Relaxed structures from a DFT study of Ge on Ru's site at the antiphase boundary on (112) in RuAl (Pm-3m)

They can include metastable forms and reference structures, such as a clean host or a free molecule. Learned potentials proposed many of the starting structures, and made any amorphous part.

A guest at one site (Al80GeRu79), relaxed in r2SCAN:
160
Lattice="8.4377 0 0 0 10.334 0 0 -1.3438 24.4593" pbc="T T T"
Al 2.109 1.104 0.573
Al 6.329 1.104 0.573
Ru 2.11 3.686 0.577
Ru 6.327 3.686 0.577
Al 2.11 6.271 0.573
Al 6.327 6.271 0.573
Ru 2.11 8.856 0.575
Ru 6.327 8.856 0.575
Ru 0 1.965 1.795
Ru 4.219 1.967 1.791
Al 0 4.549 1.79
Al 4.219 4.551 1.787
Ru 0 7.134 1.786
Ru 4.219 7.135 1.791
Al 0 9.717 1.79
Al 4.219 9.718 1.789
Ru 2.111 0.243 3.012
Ru 6.327 0.243 3.012
Al 2.108 2.825 3.013
Al 6.329 2.825 3.013
Ru 2.11 5.409 3.006
Ru 6.328 5.409 3.006
Al 2.108 7.994 3.009
Al 6.33 7.994 3.009
Al 0 1.111 4.23
Al 4.219 1.111 4.228
Ru 0 3.691 4.229
Ru 4.219 3.69 4.219
Al 0 6.284 4.207
Al 4.219 6.276 4.222
Ru 0 8.865 4.228
Ru 4.219 8.86 4.224
Al 2.117 4.557 5.444
Al 6.321 4.557 5.444
Ru 2.108 7.144 5.441
Ru 6.329 7.144 5.441
Ru 2.108 1.974 5.451
Ru 6.329 1.974 5.451
Al 2.108 9.727 5.451
Al 6.33 9.727 5.451
Ru 0 5.436 6.616
Ru 4.219 5.429 6.644
Ru 0 0.272 6.672
Ru 4.219 0.26 6.66
Al 0 2.838 6.686
Al 4.219 2.841 6.66
Al 0 8.015 6.669
Al 4.219 8.003 6.669
Al 2.09 1.097 7.905
Al 6.348 1.097 7.905
Ru 2.108 3.693 7.883
Ru 6.33 3.693 7.883
Al 2.107 6.264 7.884
Al 6.33 6.264 7.884
Ru 2.11 8.86 7.878
Ru 6.327 8.86 7.878
Al 4.219 4.545 9.04
Al 0 4.603 8.964
Ru 4.219 1.938 9.088
Ru 0 7.134 9.12
Ru 4.219 7.114 9.114
Al 0 9.738 9.061
Al 4.219 9.702 9.059
Ru 0 2.021 9.234
Al 2.174 2.722 10.237
Al 6.263 2.722 10.237
Al 2.117 7.912 10.247
Al 6.321 7.912 10.247
Ru 2.095 5.318 10.44
Ru 6.343 5.318 10.44
Ru 2.113 0.167 10.456
Ru 6.324 0.167 10.456
Al 4.219 1.072 11.439
Al 4.219 6.235 11.443
Al 0 6.302 11.449
Al 0 0.969 11.513
Ru 4.219 3.659 11.52
Ge 0 3.616 11.571
Ru 0 8.819 11.551
Ru 4.219 8.821 11.557
Ru 2.118 4.088 12.841
Ru 6.32 4.088 12.841
Ru 2.109 9.216 12.843
Ru 6.329 9.216 12.843
Al 2.132 1.484 12.942
Al 6.305 1.484 12.942
Al 2.11 6.648 12.956
Al 6.327 6.648 12.956
Ru 0 2.393 13.883
Ru 4.219 2.424 13.937
Ru 0 7.565 13.945
Ru 4.219 7.578 13.953
Al 0 -0.186 14.15
Al 4.219 -0.167 14.134
Al 4.219 4.998 14.143
Al 0 4.992 14.18
Ru 2.113 0.613 15.265
Ru 6.325 0.613 15.265
Al 2.101 3.198 15.313
Al 6.337 3.198 15.313
Ru 2.111 5.789 15.291
Ru 6.327 5.789 15.291
Al 2.107 8.362 15.339
Al 6.331 8.362 15.339
Al 0 1.493 16.473
Al 4.219 1.491 16.492
Ru 0 4.058 16.529
Ru 4.219 4.058 16.517
Al 0 6.657 16.498
Al 4.219 6.655 16.505
Ru 0 9.231 16.524
Ru 4.219 9.228 16.518
Al 2.112 -0.245 17.722
Al 6.326 -0.245 17.722
Ru 2.107 2.331 17.724
Ru 6.331 2.331 17.724
Al 2.114 4.918 17.727
Al 6.324 4.918 17.727
Ru 2.108 7.5 17.741
Ru 6.33 7.5 17.741
Ru 0 0.617 18.939
Ru 4.219 0.615 18.947
Al 4.219 3.196 18.941
Ru 0 5.785 18.946
Al 4.219 8.365 18.945
Al 0 3.196 18.951
Ru 4.219 5.782 18.952
Al 0 8.368 18.951
Ru 2.112 -1.098 20.165
Ru 6.326 -1.098 20.165
Al 2.108 1.483 20.161
Al 6.33 1.483 20.161
Ru 2.111 4.066 20.167
Ru 6.327 4.066 20.167
Al 2.109 6.649 20.168
Al 6.329 6.649 20.168
Al 0 -0.235 21.377
Al 4.219 -0.235 21.382
Ru 0 2.346 21.382
Ru 4.219 2.347 21.379
Al 0 4.93 21.38
Al 4.219 4.931 21.384
Ru 0 7.514 21.38
Ru 4.219 7.515 21.381
Ru 2.109 0.624 22.597
Ru 6.329 0.624 22.597
Al 2.109 3.207 22.603
Al 6.328 3.207 22.603
Ru 2.109 5.792 22.599
Ru 6.329 5.792 22.599
Al 2.109 8.375 22.601
Al 6.328 8.375 22.601
Ru 0 -1.097 23.813
Ru 4.219 -1.098 23.816
Al 0 1.486 23.818
Al 4.219 1.486 23.814
Ru 0 4.07 23.815
Ru 4.219 4.069 23.815
Al 0 6.655 23.815
Al 4.219 6.653 23.816

A guest at one site (Al80GeRu79), relaxed in r2SCAN:
160
Lattice="8.4377 0 0 0 10.334 0 0 -1.3438 24.4593" pbc="T T T"
Al 2.109 1.095 0.573
Al 6.328 1.096 0.564
Ru 2.109 3.682 0.564
Ru 6.328 3.679 0.578
Al 2.109 6.263 0.571
Al 6.328 6.262 0.571
Ru 2.109 8.844 0.574
Ru 6.328 8.845 0.574
Ru 4.223 1.94 1.786
Ru 8.433 1.94 1.786
Al 0.003 4.526 1.786
Al 4.216 4.526 1.786
Ru 4.221 7.107 1.79
Ru 8.436 7.107 1.79
Al 0.003 9.69 1.786
Al 4.216 9.69 1.786
Ru 2.109 0.209 3.004
Ru 6.328 0.208 2.989
Al 2.109 2.805 2.967
Al 6.328 2.79 3.008
Ru 2.109 5.38 3.001
Ru 6.328 5.374 3.002
Al 2.109 7.96 3.004
Al 6.328 7.958 3.005
Al 4.231 1.053 4.218
Al 8.426 1.053 4.218
Ru 0 3.639 4.213
Ru 4.219 3.639 4.213
Al 0.001 6.224 4.226
Al 4.218 6.224 4.226
Ru 0.002 8.805 4.216
Ru 4.217 8.805 4.216
Ru 2.109 1.939 5.362
Ru 6.328 1.919 5.438
Al 2.109 4.514 5.431
Al 6.328 4.493 5.44
Ru 2.109 7.092 5.439
Ru 6.328 7.079 5.435
Al 2.109 9.666 5.446
Al 6.328 9.672 5.411
Ru 4.225 0.175 6.652
Ru 8.431 0.175 6.652
Al 0.004 2.747 6.662
Al 4.215 2.747 6.662
Ru 4.22 5.336 6.651
Ru 8.436 5.336 6.651
Al 0.029 7.912 6.659
Al 4.19 7.912 6.659
Al 2.109 1.102 7.68
Ru 6.328 8.731 7.805
Al 6.328 0.996 7.89
Ru 2.109 3.618 7.859
Ru 6.328 3.567 7.875
Al 6.328 6.144 7.875
Al 2.109 6.202 7.862
Ru 2.109 8.851 7.973
Al 4.227 4.43 9.049
Al 8.429 4.43 9.049
Al 4.35 9.554 9.007
Al 8.306 9.554 9.007
Ru 0.002 7.013 9.116
Ru 4.217 7.013 9.116
Ru 0.061 1.792 9.172
Ru 4.158 1.792 9.172
Ge 2.109 0.11 10.126
Al 6.328 2.641 10.233
Al 2.109 2.816 10.222
Al 6.328 7.798 10.192
Al 2.109 7.774 10.256
Ru 6.328 5.212 10.417
Ru 2.109 5.274 10.406
Ru 6.328 0.046 10.451
Al 4.221 0.93 11.542
Al 8.436 0.93 11.542
Al 0.008 6.092 11.472
Al 4.211 6.092 11.472
Ru 4.289 8.674 11.535
Ru 8.367 8.674 11.535
Ru 0.009 3.531 11.558
Ru 4.209 3.531 11.558
Ru 2.109 9.604 12.573
Ru 2.109 4.25 12.862
Ru 6.328 4.201 12.853
Al 6.328 6.786 12.936
Al 2.109 6.888 12.928
Ru 6.328 9.342 12.884
Al 6.328 1.629 12.965
Al 2.109 1.753 13.019
Ru 4.235 2.517 14.012
Ru 8.421 2.517 14.012
Ru 4.226 7.681 13.996
Ru 8.43 7.681 13.996
Al 0.017 -0.091 14.176
Al 4.202 -0.091 14.176
Al 4.226 5.085 14.18
Al 8.43 5.085 14.18
Ru 2.109 0.732 15.281
Ru 6.328 0.715 15.289
Ru 2.109 5.909 15.269
Ru 6.328 5.892 15.29
Al 2.109 8.488 15.308
Al 2.109 3.318 15.365
Al 6.328 3.303 15.363
Al 6.328 8.466 15.372
Al 4.223 1.563 16.528
Al 8.433 1.563 16.528
Ru -0.001 4.141 16.54
Ru 4.219 4.141 16.54
Al 0.002 6.733 16.524
Al 4.217 6.733 16.524
Ru 0.008 9.302 16.53
Ru 4.211 9.302 16.53
Al 2.109 -0.172 17.735
Al 6.328 -0.177 17.731
Ru 2.109 2.403 17.749
Al 2.109 4.999 17.728
Al 6.328 4.995 17.736
Ru 2.109 7.575 17.738
Ru 6.328 2.402 17.756
Ru 6.328 7.568 17.759
Ru 4.22 0.665 18.961
Ru 8.436 0.665 18.961
Al 0.002 3.251 18.96
Al 4.217 3.251 18.96
Ru 0 5.835 18.961
Ru 4.219 5.835 18.961
Al 0.001 8.418 18.958
Al 4.217 8.418 18.958
Ru 2.109 -1.058 20.175
Ru 6.328 -1.058 20.176
Al 2.109 1.525 20.172
Al 6.328 1.525 20.173
Ru 2.109 4.112 20.171
Ru 6.328 4.11 20.178
Al 2.109 6.695 20.166
Al 6.328 6.692 20.176
Al 0 -0.208 21.389
Al 4.219 -0.208 21.389
Ru 4.22 2.376 21.388
Ru 8.436 2.376 21.388
Al 0 4.959 21.389
Al 4.219 4.959 21.389
Ru 0.001 7.543 21.389
Ru 4.218 7.543 21.389
Ru 2.109 0.642 22.601
Ru 6.328 0.643 22.6
Al 2.109 3.228 22.599
Al 6.328 3.225 22.607
Ru 2.109 5.811 22.599
Ru 6.328 5.81 22.603
Al 2.109 8.392 22.606
Al 6.328 8.392 22.605
Ru 0 -1.095 23.817
Ru 4.219 -1.095 23.817
Al 4.22 1.488 23.818
Al 8.436 1.488 23.818
Ru 0 4.072 23.817
Ru 4.219 4.072 23.817
Al 0 6.655 23.82
Al 4.219 6.655 23.82

A guest at one site (Al80GeRu79), relaxed in r2SCAN:
160
Lattice="8.4377 0 0 0 10.334 0 0 -1.3438 24.4593" pbc="T T T"
Al 2.107 1.101 0.571
Al 6.331 1.101 0.571
Ru 2.114 3.687 0.57
Ru 6.324 3.687 0.57
Al 2.106 6.271 0.573
Al 6.331 6.271 0.573
Ru 2.111 8.852 0.578
Ru 6.326 8.852 0.578
Al 0 4.567 1.749
Ru 0 1.97 1.788
Ru 4.219 1.968 1.777
Al 4.219 4.551 1.792
Ru 0 7.142 1.794
Ru 4.219 7.133 1.793
Al 0 9.719 1.793
Al 4.219 9.717 1.79
Ru 2.109 0.242 3.004
Ru 6.329 0.242 3.004
Al 2.121 2.825 3.002
Al 6.317 2.825 3.002
Ru 2.109 5.413 3.006
Ru 6.329 5.413 3.006
Al 2.108 7.994 3.021
Al 6.33 7.994 3.021
Ru 0 3.724 4.145
Al 0 1.118 4.228
Al 4.219 1.115 4.203
Ru 4.219 3.697 4.225
Al 0 6.299 4.233
Al 4.219 6.272 4.239
Ru 0 8.872 4.237
Ru 4.219 8.858 4.225
Ru 2.114 1.972 5.438
Ru 6.324 1.972 5.438
Al 2.107 4.554 5.449
Al 6.33 4.554 5.449
Al 2.086 9.717 5.447
Al 6.352 9.717 5.447
Ru 2.113 7.136 5.457
Ru 6.324 7.136 5.457
Al 0 2.916 6.46
Ru 4.219 0.216 6.602
Ru 0 0.333 6.743
Al 4.219 2.82 6.67
Ru 0 5.427 6.666
Ru 4.219 5.387 6.677
Al 0 8.015 6.669
Al 4.219 7.974 6.676
Al 2.233 1.04 7.825
Al 6.205 1.04 7.825
Ru 2.037 3.619 7.923
Ru 6.401 3.619 7.923
Al 2.115 6.245 7.901
Al 6.322 6.245 7.901
Ru 2.102 8.86 7.898
Ru 6.336 8.86 7.898
Ge 0 2.021 8.933
Al 4.219 9.703 9.032
Ru 4.219 1.946 9.131
Al 4.219 4.537 9.059
Al 0 4.682 9.068
Ru 0 7.139 9.136
Ru 4.219 7.118 9.129
Al 0 9.632 9.066
Al 2.18 2.757 10.327
Al 6.258 2.757 10.327
Al 2.117 7.901 10.27
Al 6.321 7.901 10.27
Ru 2.101 0.188 10.44
Ru 6.337 0.188 10.44
Ru 2.1 5.32 10.466
Ru 6.338 5.32 10.466
Al 0 1.052 11.527
Al 4.219 1.115 11.478
Ru 0 3.633 11.501
Al 0 6.256 11.47
Al 4.219 6.292 11.455
Ru 0 8.852 11.542
Ru 4.219 8.89 11.541
Ru 4.219 3.72 11.577
Ru 2.108 9.237 12.835
Ru 6.329 9.237 12.835
Ru 2.095 4.067 12.856
Ru 6.342 4.067 12.856
Al 2.11 6.651 12.947
Al 6.327 6.651 12.947
Al 2.112 1.488 12.962
Al 6.326 1.488 12.962
Ru 0 2.41 13.939
Ru 4.219 2.416 13.94
Ru 0 7.57 13.933
Ru 4.219 7.586 13.926
Al 4.219 -0.168 14.141
Al 4.219 5.004 14.144
Al 0 -0.181 14.154
Al 0 4.992 14.154
Ru 2.111 0.614 15.275
Ru 6.327 0.614 15.275
Al 2.107 3.192 15.344
Al 6.33 3.192 15.344
Ru 2.111 5.78 15.27
Ru 6.327 5.78 15.27
Al 2.109 8.36 15.331
Al 6.329 8.36 15.331
Al 0 1.487 16.498
Al 4.219 1.486 16.501
Ru 0 4.059 16.524
Ru 4.219 4.058 16.519
Al 0 6.655 16.495
Al 4.219 6.655 16.494
Ru 0 9.224 16.522
Ru 4.219 9.224 16.518
Al 2.111 -0.251 17.725
Al 6.327 -0.251 17.725
Ru 2.109 2.326 17.739
Ru 6.329 2.326 17.739
Al 2.111 4.917 17.723
Al 6.327 4.917 17.723
Ru 2.11 7.494 17.732
Ru 6.328 7.494 17.732
Ru 0 0.61 18.946
Ru 4.219 0.611 18.949
Al 0 3.194 18.948
Al 4.219 3.194 18.944
Ru 0 5.78 18.944
Ru 4.219 5.78 18.947
Al 0 8.36 18.948
Al 4.219 8.361 18.944
Ru 2.11 -1.103 20.167
Ru 6.328 -1.103 20.167
Al 2.108 1.479 20.166
Al 6.329 1.479 20.166
Ru 2.111 4.066 20.165
Ru 6.327 4.066 20.165
Al 2.109 6.647 20.164
Al 6.329 6.647 20.164
Al 0 -0.238 21.381
Al 4.219 -0.237 21.382
Ru 0 2.346 21.381
Ru 4.219 2.346 21.378
Al 0 4.931 21.374
Al 4.219 4.93 21.381
Ru 0 7.513 21.382
Ru 4.219 7.514 21.381
Ru 2.109 0.622 22.598
Ru 6.329 0.622 22.598
Al 2.112 3.206 22.598
Al 6.326 3.206 22.598
Ru 2.109 5.791 22.597
Ru 6.328 5.791 22.597
Al 2.11 8.372 22.602
Al 6.328 8.372 22.602
Ru 0 -1.1 23.814
Ru 4.219 -1.1 23.814
Al 0 1.486 23.814
Al 4.219 1.485 23.807
Ru 0 4.073 23.803
Ru 4.219 4.07 23.816
Al 0 6.653 23.818
Al 4.219 6.652 23.816

A guest at one site (Al80GeRu79), relaxed in r2SCAN:
160
Lattice="8.4377 0 0 0 10.334 0 0 -1.3438 24.4593" pbc="T T T"
Al 2.223 1.049 0.508
Al 6.214 1.049 0.508
Ru 2.045 3.627 0.612
Ru 6.393 3.627 0.612
Al 2.115 6.251 0.571
Al 6.323 6.251 0.571
Ru 2.11 8.846 0.574
Ru 6.328 8.846 0.574
Ge 0 1.969 1.79
Ru 4.219 1.961 1.794
Al 4.219 4.537 1.792
Al 0 4.668 1.79
Ru 0 7.131 1.793
Ru 4.219 7.13 1.791
Al 0 9.596 1.79
Al 4.219 9.72 1.788
Ru 2.047 0.295 2.976
Ru 6.39 0.295 2.976
Ru 2.111 5.412 3.012
Ru 6.327 5.412 3.012
Al 2.116 8.007 3.014
Al 6.322 8.007 3.014
Al 2.224 2.873 3.079
Al 6.214 2.873 3.079
Al 4.219 1.115 4.224
Ru 0 3.634 4.156
Al 0 6.265 4.232
Al 4.219 6.306 4.226
Ru 0 8.855 4.228
Ru 4.219 8.885 4.214
Ru 4.219 3.73 4.282
Al 0 1.057 4.368
Ru 2.114 7.149 5.447
Ru 6.324 7.149 5.447
Al 2.11 9.732 5.439
Al 6.328 9.732 5.439
Ru 2.11 1.976 5.452
Ru 6.328 1.976 5.452
Al 2.085 4.564 5.452
Al 6.353 4.564 5.452
Ru 0 0.238 6.712
Ru 4.219 0.257 6.661
Al 0 2.832 6.666
Al 4.219 2.829 6.69
Ru 0 5.419 6.656
Ru 4.219 5.426 6.658
Al 0 7.991 6.67
Al 4.219 8.009 6.663
Al 2.116 1.102 7.905
Al 6.322 1.102 7.905
Ru 2.109 3.697 7.88
Ru 6.329 3.697 7.88
Al 2.11 6.268 7.896
Al 6.328 6.268 7.896
Ru 2.109 8.864 7.876
Ru 6.328 8.864 7.876
Ru 0 1.969 9.129
Ru 4.219 1.973 9.137
Al 0 4.558 9.06
Al 4.219 4.562 9.06
Ru 0 7.13 9.12
Ru 4.219 7.14 9.125
Al 0 9.715 9.086
Al 4.219 9.728 9.059
Al 2.108 2.754 10.256
Al 6.33 2.754 10.256
Al 2.107 7.919 10.25
Al 6.33 7.919 10.25
Ru 2.111 0.171 10.463
Ru 6.326 0.171 10.463
Ru 2.11 5.339 10.459
Ru 6.327 5.339 10.459
Al 0 6.269 11.449
Al 0 1.102 11.455
Al 4.219 1.104 11.46
Al 4.219 6.272 11.453
Ru 0 3.692 11.557
Ru 4.219 3.695 11.556
Ru 0 8.852 11.56
Ru 4.219 8.858 11.555
Ru 2.109 4.062 12.838
Ru 6.328 4.062 12.838
Ru 2.11 9.228 12.84
Ru 6.328 9.228 12.84
Al 2.108 1.483 12.941
Al 6.33 1.483 12.941
Al 2.108 6.651 12.94
Al 6.329 6.651 12.94
Ru 0 2.413 13.935
Ru 4.219 2.415 13.932
Ru 0 7.58 13.939
Ru 4.219 7.583 13.934
Al 0 -0.167 14.139
Al 4.219 -0.166 14.139
Al 0 5.003 14.135
Al 4.219 5.002 14.139
Ru 2.109 0.612 15.266
Ru 6.329 0.612 15.266
Al 2.111 3.191 15.331
Al 6.326 3.191 15.331
Ru 2.11 5.78 15.266
Ru 6.328 5.78 15.266
Al 2.11 8.357 15.334
Al 6.328 8.357 15.334
Al 0 1.484 16.492
Al 4.219 1.486 16.487
Ru 0 4.058 16.508
Ru 4.219 4.057 16.517
Al 0 6.651 16.495
Al 4.219 6.651 16.492
Ru 0 9.222 16.515
Ru 4.219 9.223 16.516
Al 2.107 -0.254 17.717
Al 6.33 -0.254 17.717
Ru 2.112 2.325 17.729
Ru 6.326 2.325 17.729
Al 2.107 4.914 17.719
Al 6.331 4.914 17.719
Ru 2.111 7.491 17.734
Ru 6.326 7.491 17.734
Ru 0 0.611 18.941
Ru 4.219 0.609 18.933
Al 0 3.203 18.915
Al 4.219 3.191 18.942
Ru 0 5.782 18.946
Ru 4.219 5.774 18.945
Al 0 8.36 18.942
Al 4.219 8.358 18.941
Ru 2.109 -1.108 20.159
Ru 6.329 -1.108 20.159
Al 2.117 1.472 20.157
Al 6.321 1.472 20.157
Ru 2.11 4.059 20.163
Ru 6.327 4.059 20.163
Al 2.108 6.641 20.167
Al 6.33 6.641 20.167
Ru 0 2.363 21.325
Al 0 -0.237 21.383
Al 4.219 -0.235 21.36
Ru 4.219 2.345 21.378
Al 0 4.94 21.381
Al 4.219 4.921 21.389
Ru 0 7.516 21.381
Ru 4.219 7.509 21.375
Ru 2.11 0.617 22.593
Ru 6.328 0.617 22.593
Al 2.108 3.196 22.609
Al 6.329 3.196 22.609
Ru 2.114 5.778 22.596
Ru 6.324 5.778 22.596
Al 2.087 8.362 22.595
Al 6.351 8.362 22.595
Al 0 1.534 23.671
Ru 4.219 -1.143 23.76
Al 4.219 1.471 23.822
Ru 4.219 4.034 23.827
Ru 0 4.066 23.813
Al 4.219 6.618 23.815
Al 0 6.657 23.81
Ru 0 -1.048 23.882

A guest at one site (Al80GeRu79), relaxed in r2SCAN:
160
Lattice="8.4377 0 0 0 10.334 0 0 -1.3438 24.4593" pbc="T T T"
Al 2.109 0.981 0.575
Al 6.328 1.108 0.572
Ge 2.109 3.686 0.576
Ru 6.328 3.684 0.576
Al 6.328 6.259 0.577
Al 2.109 6.388 0.574
Ru 2.109 8.851 0.577
Ru 6.328 8.85 0.575
Ru 0.064 2.018 1.758
Ru 4.155 2.018 1.758
Ru 4.22 7.135 1.794
Ru 8.436 7.135 1.794
Al 4.224 9.729 1.793
Al 8.432 9.729 1.793
Al 4.334 4.597 1.858
Al 8.323 4.597 1.858
Ru 2.109 5.351 2.94
Ru 2.109 0.239 3.014
Ru 6.328 0.27 2.998
Al 6.328 2.833 3.007
Al 2.109 7.981 3.016
Al 6.328 8.022 3.012
Ru 6.328 5.448 3.067
Al 2.109 2.771 3.157
Al 0 1.113 4.219
Al 4.218 1.113 4.219
Ru -0.001 3.69 4.232
Ru 4.22 3.69 4.232
Al 0.025 6.28 4.231
Al 4.194 6.28 4.231
Ru 4.223 8.863 4.227
Ru 8.434 8.863 4.227
Ru 6.328 1.97 5.45
Al 2.109 4.554 5.442
Ru 2.109 7.135 5.446
Ru 6.328 7.141 5.45
Al 2.109 9.711 5.447
Al 6.328 9.73 5.437
Ru 2.109 1.952 5.506
Al 6.328 4.551 5.468
Ru 4.22 0.263 6.659
Ru 8.436 0.263 6.659
Al 4.228 2.842 6.679
Al 8.429 2.842 6.679
Ru 0.001 5.429 6.663
Ru 4.218 5.429 6.663
Al 0.001 8.006 6.669
Al 4.218 8.006 6.669
Al 2.109 1.087 7.929
Al 6.328 1.102 7.901
Ru 2.109 3.694 7.877
Ru 6.328 3.697 7.887
Al 2.109 6.266 7.9
Al 6.328 6.268 7.901
Ru 2.109 8.857 7.873
Ru 6.328 8.865 7.873
Ru 4.22 1.973 9.13
Ru 8.436 1.973 9.13
Al 0.002 4.564 9.061
Al 4.217 4.564 9.061
Ru 4.22 7.142 9.125
Ru 8.436 7.142 9.125
Al 0.001 9.729 9.059
Al 4.218 9.729 9.059
Al 2.109 2.755 10.255
Al 6.328 2.753 10.259
Al 2.109 7.921 10.251
Al 6.328 7.921 10.252
Ru 2.109 0.17 10.462
Ru 6.328 0.172 10.458
Ru 2.109 5.341 10.459
Ru 6.328 5.341 10.458
Al 0 1.104 11.454
Al 4.219 1.104 11.454
Al 4.22 6.272 11.45
Al 8.436 6.272 11.45
Ru 0.001 3.694 11.555
Ru 4.218 3.694 11.555
Ru 0 8.859 11.555
Ru 4.219 8.859 11.555
Ru 2.109 4.059 12.838
Ru 6.328 4.06 12.837
Ru 2.109 9.227 12.84
Ru 6.328 9.226 12.836
Al 2.109 1.481 12.941
Al 6.328 1.479 12.94
Al 2.109 6.649 12.934
Al 6.328 6.647 12.939
Ru 0 2.411 13.932
Ru 4.219 2.411 13.932
Ru 0 7.58 13.932
Ru 4.219 7.58 13.932
Al 0 -0.169 14.138
Al 4.219 -0.169 14.138
Al 4.22 5 14.136
Al 8.436 5 14.136
Ru 2.109 0.61 15.266
Ru 6.328 0.609 15.265
Al 2.109 3.189 15.331
Al 6.328 3.189 15.327
Ru 2.109 5.782 15.26
Ru 6.328 5.779 15.266
Al 2.109 8.356 15.334
Al 6.328 8.355 15.332
Al 0.001 1.483 16.49
Al 4.218 1.483 16.49
Ru 4.22 4.055 16.511
Ru 8.436 4.055 16.511
Al 0.001 6.651 16.492
Al 4.217 6.651 16.492
Ru 4.221 9.221 16.515
Ru 8.436 9.221 16.515
Al 2.109 -0.255 17.719
Al 6.328 -0.254 17.717
Ru 2.109 2.324 17.73
Ru 6.328 2.324 17.722
Al 2.109 4.923 17.692
Al 6.328 4.912 17.716
Ru 2.109 7.495 17.735
Ru 6.328 7.489 17.735
Ru 0.001 0.606 18.938
Ru 4.217 0.606 18.938
Al 4.226 3.187 18.936
Al 8.431 3.187 18.936
Ru 4.22 5.773 18.943
Ru 8.436 5.773 18.943
Al 0.002 8.357 18.946
Al 4.217 8.357 18.946
Al 6.328 1.483 20.144
Ru 2.109 4.084 20.108
Ru 2.109 -1.098 20.167
Ru 6.328 -1.105 20.16
Al 2.109 1.481 20.168
Ru 6.328 4.066 20.161
Al 6.328 6.64 20.174
Al 2.109 6.658 20.165
Al 0.023 -0.248 21.375
Al 4.195 -0.248 21.375
Ru 4.22 2.341 21.374
Ru 8.437 2.341 21.374
Al 0.001 4.92 21.389
Al 4.218 4.92 21.389
Ru 4.223 7.502 21.378
Ru 8.434 7.502 21.378
Ru 6.328 0.579 22.543
Al 2.109 3.255 22.455
Al 6.328 3.193 22.605
Ru 2.109 5.788 22.595
Ru 6.328 5.757 22.61
Al 6.328 8.339 22.6
Al 2.109 8.378 22.595
Ru 2.109 0.675 22.668
Al 4.333 1.432 23.749
Al 8.323 1.432 23.749
Ru 4.22 -1.106 23.813
Ru 8.437 -1.106 23.813
Al 4.224 6.634 23.813
Al 8.433 6.634 23.813
Ru 0.064 4.009 23.85
Ru 4.155 4.009 23.85
